Relaxed crystal structures

Rb3CuS2 (R-3c), relaxed in r2SCAN+rVV10:
{"group": "R-3c", "cell": {"a": 8.961, "c": 17.358}, "sites": [["Rb", "18e", 0.2797, 0, 0.25], ["Cu", "6b", 0, 0, 0], ["S", "12c", 0, 0, 0.1221]]}

RbAgS2 (P4/mbm), relaxed in r2SCAN+rVV10:
{"group": "P4/mbm", "cell": {"a": 7.651, "c": 3.554}, "sites": [["Rb", "2a", 0, 0, 0], ["Ag", "2d", 0, 0.5, 0], ["S", "4h", 0.1461, 0.6461, 0.5]]}

RbTlS2 (I-4m2), relaxed in r2SCAN+rVV10:
{"group": "I-4m2", "cell": {"a": 3.977, "c": 14.187}, "sites": [["Rb", "2a", 0, 0, 0], ["Tl", "2c", 0, 0.5, 0.25], ["S", "4e", 0, 0, 0.3626]]}

RbAgS (P63/mmc), relaxed in r2SCAN+rVV10:
{"group": "P6_3/mmc", "cell": {"a": 4.369, "c": 9.543}, "sites": [["Rb", "2a", 0, 0, 0], ["Ag", "2d", "1/3", "2/3", 0.75], ["S", "2c", "1/3", "2/3", 0.25]]}

RbAgS (P-6m2), relaxed in r2SCAN+rVV10:
{"group": "P-6m2", "cell": {"a": 4.355, "c": 4.822}, "sites": [["Rb", "1a", 0, 0, 0], ["Ag", "1d", "1/3", "2/3", 0.5], ["S", "1f", "2/3", "1/3", 0.5]]}

RbTlS (P63/mmc), relaxed in r2SCAN:
{"group": "P6_3/mmc", "cell": {"a": 5.358, "c": 7.347}, "sites": [["Rb", "2a", 0, 0, 0], ["Tl", "2d", "1/3", "2/3", 0.75], ["S", "2c", "1/3", "2/3", 0.25]]}

RbAuS (P-6m2), relaxed in r2SCAN+rVV10:
{"group": "P-6m2", "cell": {"a": 4.296, "c": 4.903}, "sites": [["Rb", "1a", 0, 0, 0], ["Au", "1d", "1/3", "2/3", 0.5], ["S", "1f", "2/3", "1/3", 0.5]]}
